Relaxed structures from a DFT study of these cases:
- HfCl4 adsorbed on a full inhibitor layer of bis(dimethylamino)dimethylsilane (bound by SiMe2(NMe2)2 + H* → SiC4H12N* + C2H7N; 1.7 per nm²) on amorphous HfO2 with 6.7 OH per nm²
- the reaction HfCl4 → HfCl3* + Cl* at a full inhibitor layer of bis(dimethylamino)dimethylsilane (bound by SiMe2(NMe2)2 + H* → SiC4H12N* + C2H7N; 1.7 per nm²) on amorphous HfO2 with 6.7 OH per nm²
- the reaction O-H* + HfCl4 → O-HfCl3* + HCl at a full inhibitor layer of bis(dimethylamino)dimethylsilane (bound by SiMe2(NMe2)2 + H* → SiC4H12N* + C2H7N; 1.7 per nm²) on amorphous HfO2 with 6.7 OH per nm²
- the reaction O-[C4H12NSi]* + HfCl4 → O-HfCl3* + [C4H12NSi]Cl at a full inhibitor layer of bis(dimethylamino)dimethylsilane (bound by SiMe2(NMe2)2 + H* → SiC4H12N* + C2H7N; 1.7 per nm²) on amorphous HfO2 with 6.7 OH per nm²
- HfCl4 adsorbed on a full inhibitor layer of bis(dimethylamino)dimethylsilane (bound by SiMe2(NMe2)2 + H* → SiC4H12N* + C2H7N; 1.7 per nm²), less one molecule per cell, on amorphous HfO2 with 6.7 OH per nm²
- the reaction HfCl4 → HfCl3* + Cl* at a full inhibitor layer of bis(dimethylamino)dimethylsilane (bound by SiMe2(NMe2)2 + H* → SiC4H12N* + C2H7N; 1.7 per nm²), less one molecule per cell, on amorphous HfO2 with 6.7 OH per nm²
- the reaction O-H* + HfCl4 → O-HfCl3* + HCl at a full inhibitor layer of bis(dimethylamino)dimethylsilane (bound by SiMe2(NMe2)2 + H* → SiC4H12N* + C2H7N; 1.7 per nm²), less one molecule per cell, on amorphous HfO2 with 6.7 OH per nm²
- the reaction O-[C4H12NSi]* + HfCl4 → O-HfCl3* + [C4H12NSi]Cl at a full inhibitor layer of bis(dimethylamino)dimethylsilane (bound by SiMe2(NMe2)2 + H* → SiC4H12N* + C2H7N; 1.7 per nm²), less one molecule per cell, on amorphous HfO2 with 6.7 OH per nm²

They can include metastable forms and reference structures, such as a clean host or a free molecule. Learned potentials proposed many of the starting structures, and made any amorphous part.

A slab (Cl3H13Hf29O63), relaxed in r2SCAN+rVV10 with the first 49 atoms held:
108
Lattice="11.0452 0 0 -0.3012 10.8186 0 0 0 30" pbc="T T F"
H 3.936 6.808 6
O 4.147 7.473 6.655
H 0.503 1.544 7.021
H 2.618 3.776 7.005
O 1.034 0.885 7.479
O 1.971 3.436 7.627
H 6.892 8.544 7.691
O 1.544 9.102 7.87
O 9.528 8.735 8.066
Hf 3.057 7.979 8.209
H 4.377 10.627 8.22
O 2.018 6.307 8.3
O 4.565 9.685 8.312
O 6.901 8.257 8.61
Hf -0.088 9.996 8.559
O 10.165 4.413 8.75
Hf 2.333 1.742 8.914
O 4.261 1.958 8.916
Hf 1.026 4.792 8.981
H 6.879 6.044 8.958
O 9.872 0.572 9.287
O 6.962 5.309 9.578
O 7.571 2.533 9.751
Hf 8.725 8.243 9.782
O 1.72 0.124 9.932
Hf 5.617 9.168 10.042
O 1.548 3.061 10.13
Hf 8.717 4.309 10.109
O 3.958 7.954 10.117
Hf 5.618 2.347 10.356
O 9.403 6.454 10.389
O 10.53 9.066 10.431
O 5.564 0.263 10.567
Hf 8.797 1.012 10.78
O 7.66 9.826 10.836
O 0.983 5.385 10.872
O 5.046 4.194 10.951
O 6.887 7.56 10.973
O 9.74 2.813 11.216
Hf 6.206 5.764 11.69
O 1.466 8.172 11.661
Hf 0.733 10.249 11.7
Hf -0.152 6.857 11.828
Hf 0.517 3.438 11.92
O 7.726 4.499 11.956
O 4.279 2.079 12.061
O 6.846 1.814 12.203
Hf 3.387 7.977 12.179
O 5.192 9.052 12.168
O 9.96 0.18 12.25
O 0.994 1.494 12.334
O 4.179 6.109 12.34
O 2.797 10.174 12.531
Hf 5.15 0.29 12.636
O 10.3 5.044 12.584
Hf 4.032 3.981 12.729
Hf 7.38 8.696 12.739
O 9.392 8.089 12.764
O 2.116 3.949 13.227
O 6.724 6.874 13.471
O 6.692 10.463 13.469
Hf 7.457 3.119 13.623
O 5.734 4.241 13.649
O 0.426 9.919 13.704
Hf 10.778 1.075 13.981
O 0.373 6.892 13.951
O -0.072 3.158 14.196
O 2.92 8.084 14.231
O 8.847 1.743 14.262
O 4.419 0.097 14.523
Hf 10.22 5.166 14.568
Hf 10.13 8.605 14.736
O 8.268 4.704 14.78
O 7.93 8.764 14.809
Hf 2.205 10.068 14.757
H 5.835 4.825 15.028
Hf 7.906 0.128 15.13
O 1.545 1.231 15.065
O 6.531 1.839 15.075
Hf 1.832 3.319 15.205
O 3.896 2.815 15.346
O 3.179 5.28 15.396
Hf 7.412 6.678 15.363
O 9.609 10.534 15.37
Hf 1.854 6.873 15.536
O 9.431 6.841 15.615
O 0.722 5.016 15.793
O 0.896 8.711 15.84
O 5.942 5.234 15.961
Hf 4.927 1.218 16.099
H 4.175 7.938 16.583
O 3.083 10.66 16.687
O 6.246 10.672 16.694
Hf 4.269 4.411 16.824
O 6.562 7.744 16.844
O 3.325 7.646 16.944
H 6.179 9.756 17.034
O 2.339 3.47 17.284
H 2.593 10.559 17.507
O 5.123 2.623 17.671
H 6.254 7.38 17.679
H 1.72 3.997 17.804
Cl 1.032 6.628 18.204
O 4.273 5.462 18.503
H 5.468 2.595 18.566
Hf 3.331 7.036 18.975
Cl 4.834 8.845 19.381
Cl 2.656 6.695 21.212
